Relaxed crystal structures

LiGeB6 (Cmce), relaxed in r2SCAN:
{"group": "Cmce", "cell": {"a": 6.151, "b": 11.168, "c": 8.433}, "sites": [["Li", "8f", 0, 0.1738, 0.3379], ["Ge", "8f", 0, 0.3321, 0.1196], ["B", "8f", 0, 0.1484, 0.0557], ["B", "8f", 0, 0.0983, 0.8505], ["B", "16g", 0.2321, 0.0777, 0.9689], ["B", "16g", 0.1589, 0.0385, 0.1659]]}

Os4GeSi3 (R3), relaxed in r2SCAN:
{"group": "R3", "cell": {"a": 6.749, "c": 8.39}, "sites": [["Os", "3a", 0, 0, 0.126], ["Os", "9b", 0.3278, 0.4125, 0.2917], ["Ge", "3a", 0, 0, 0.838], ["Si", "9b", 0.9459, 0.2207, 0.3899]]}

CuGeB6 (Cmce), relaxed in r2SCAN:
{"group": "Cmce", "cell": {"a": 6.304, "b": 11.184, "c": 8.344}, "sites": [["Cu", "8f", 0, 0.2001, 0.3017], ["Ge", "8f", 0, 0.3409, 0.096], ["B", "8f", 0, 0.15, 0.0492], ["B", "8f", 0, 0.0978, 0.8455], ["B", "16g", 0.2247, 0.0755, 0.9684], ["B", "16g", 0.1547, 0.0401, 0.1702]]}

GeSiB6 (Imma), relaxed in r2SCAN:
{"group": "Imma", "cell": {"a": 8.443, "b": 12.699, "c": 6.192}, "sites": [["Ge", "8i", 0.2303, 0.25, 0.0559], ["Si", "8h", 0, 0.1544, 0.5025], ["B", "16j", 0.1086, 0.1102, 0.0015], ["B", "16j", 0.1743, 0.9989, 0.1564], ["B", "8h", 0, 0.0691, 0.2295], ["B", "8h", 0, 0.0728, 0.7741]]}

Os2GeSi2 (Pbcn), relaxed in PBEsol:
{"group": "Pbcn", "cell": {"a": 11.166, "b": 9.11, "c": 5.632}, "sites": [["Os", "8d", 0.2459, 0.1906, 0.2328], ["Os", "4c", 0, 0.5747, 0.25], ["Os", "4c", 0, 0.0416, 0.25], ["Si", "8d", 0.4263, 0.2962, 0.4398], ["Ge", "8d", 0.3113, 0.4403, 0.0889], ["Si", "8d", 0.1191, 0.3783, 0.3948]]}

Os4GeSi5 (P21212), relaxed in r2SCAN:
{"group": "P2_12_12", "cell": {"a": 5.624, "b": 11.215, "c": 9.035}, "sites": [["Os", "4c", 0.9813, 0.2443, 0.9364], ["Os", "4c", 0.5093, 0.7545, 0.5582], ["Os", "2a", 0, 0, 0.3245], ["Os", "2b", 0, 0.5, 0.828], ["Os", "2a", 0, 0, 0.7852], ["Os", "2b", 0, 0.5, 0.2922], ["Si", "4c", 0.1932, 0.426, 0.0473], ["Si", "4c", 0.3105, 0.5742, 0.4552], ["Ge", "4c", 0.8405, 0.3146, 0.1894], ["Si", "4c", 0.6598, 0.6824, 0.3136], ["Si", "4c", 0.1482, 0.1267, 0.138], ["Si", "4c", 0.3527, 0.8742, 0.3611]]}

GeSiB5 (C2), relaxed in r2SCAN:
{"group": "C2", "cell": {"a": 9.426, "b": 6.472, "c": 5.465, "beta": 115.43}, "sites": [["Ge", "4c", 0.403, 0, 0.5976], ["Si", "4c", 0.1786, 0.1652, 0.9828], ["B", "4c", 0.0018, -0.0085, 0.6623], ["B", "4c", 0.147, 0.8511, 0.9846], ["B", "4c", 0.9472, 0.2228, 0.8033], ["B", "4c", 0.95, 0.7724, 0.815], ["B", "4c", 0.1755, -0.0069, 0.2925]]}

Ge3Si5B20 (P1), relaxed in r2SCAN:
{"group": "P1", "cell": {"a": 5.712, "b": 5.711, "c": 10.926, "alpha": 110.87, "beta": 110.88, "gamma": 68.81}, "sites": [["Si", "1a", 0.403, 0.403, 0.2988], ["Ge", "1a", 0.4033, 0.4044, 0.7986], ["Ge", "1a", 0.594, 0.5954, 0.2028], ["Ge", "1a", 0.5973, 0.5986, 0.7015], ["Si", "1a", 0.0116, 0.3443, 0.4906], ["Si", "1a", 0.0141, 0.3463, 0.9926], ["Si", "1a", 0.657, 0.9888, 0.0088], ["Si", "1a", 0.6556, 0.9878, 0.5078], ["B", "1a", 0.0094, 0.9929, 0.3303], ["B", "1a", 0.0111, 0.9952, 0.8316], ["B", "1a", 0.0073, 0.9915, 0.169], ["B", "1a", 0.0069, 0.9907, 0.6686], ["B", "1a", 0.2954, 0.9976, 0.4913], ["B", "1a", 0.2975, 0.9999, 0.9936], ["B", "1a", 0.0028, 0.7062, 0.0081], ["B", "1a", 0.0021, 0.7043, 0.507], ["B", "1a", 0.7198, 0.1726, 0.3999], ["B", "1a", 0.7249, 0.1721, 0.9022], ["B", "1a", 0.8307, 0.278, 0.0993], ["B", "1a", 0.8294, 0.2772, 0.5981], ["B", "1a", 0.1796, 0.7186, 0.4058], ["B", "1a", 0.1788, 0.724, 0.9081], ["B", "1a", 0.2788, 0.8241, 0.0934], ["B", "1a", 0.2779, 0.8226, 0.5919], ["B", "1a", 0.1855, 0.1727, 0.1489], ["B", "1a", 0.1823, 0.1693, 0.6457], ["B", "1a", 0.8309, 0.8174, 0.3531], ["B", "1a", 0.8322, 0.8194, 0.8539]]}

GeSiB5 (C2), relaxed in PBEsol:
{"group": "C2", "cell": {"a": 9.421, "b": 6.461, "c": 5.436, "beta": 115.48}, "sites": [["Ge", "4c", 0.4028, 0, 0.5978], ["Si", "4c", 0.1795, 0.1667, 0.9815], ["B", "4c", 0.0019, -0.0083, 0.6627], ["B", "4c", 0.1458, 0.8528, 0.9833], ["B", "4c", 0.9473, 0.2223, 0.8041], ["B", "4c", 0.9498, 0.773, 0.8147], ["B", "4c", 0.1751, -0.0065, 0.2921]]}

LiGeB6 (Cmce), relaxed in PBEsol:
{"group": "Cmce", "cell": {"a": 6.122, "b": 11.135, "c": 8.418}, "sites": [["Li", "8f", 0, 0.1736, 0.3381], ["Ge", "8f", 0, 0.3317, 0.1202], ["B", "8f", 0, 0.1483, 0.0558], ["B", "8f", 0, 0.0984, 0.8506], ["B", "16g", 0.2324, 0.0777, 0.969], ["B", "16g", 0.1586, 0.0384, 0.1661]]}

GeSiB5 (P21/c), relaxed in r2SCAN:
{"group": "P2_1/a", "cell": {"a": 9.429, "b": 6.477, "c": 5.467, "beta": 115.46}, "sites": [["Ge", "4e", 0.4029, -0.0022, 0.5974], ["Si", "4e", 0.1775, 0.1675, 0.9847], ["B", "4e", 0.0016, 0.9987, 0.662], ["B", "4e", 0.1477, 0.8531, 0.9831], ["B", "4e", 0.9439, 0.2281, 0.811], ["B", "4e", 0.9531, 0.7768, 0.8076], ["B", "4e", 0.1754, 0.9934, 0.2927]]}

GeSiB5 (Cm), relaxed in r2SCAN:
{"group": "Cm", "cell": {"a": 9.416, "b": 6.484, "c": 5.462, "beta": 115.28}, "sites": [["Ge", "2a", 0.403, 0, 0.5976], ["Ge", "2a", 0.5974, 0, 0.4002], ["Si", "4b", 0.1808, 0.1795, 0.977], ["B", "4b", 0.8563, 0.1359, 0.0114], ["B", "2a", -0.0024, 0, 0.644], ["B", "2a", 0.9939, 0, 0.3201], ["B", "4b", 0.9468, 0.2242, 0.8048], ["B", "4b", 0.0496, 0.2247, 0.1857], ["B", "2a", 0.1779, 0, 0.2934], ["B", "2a", 0.8258, 0, 0.7079]]}
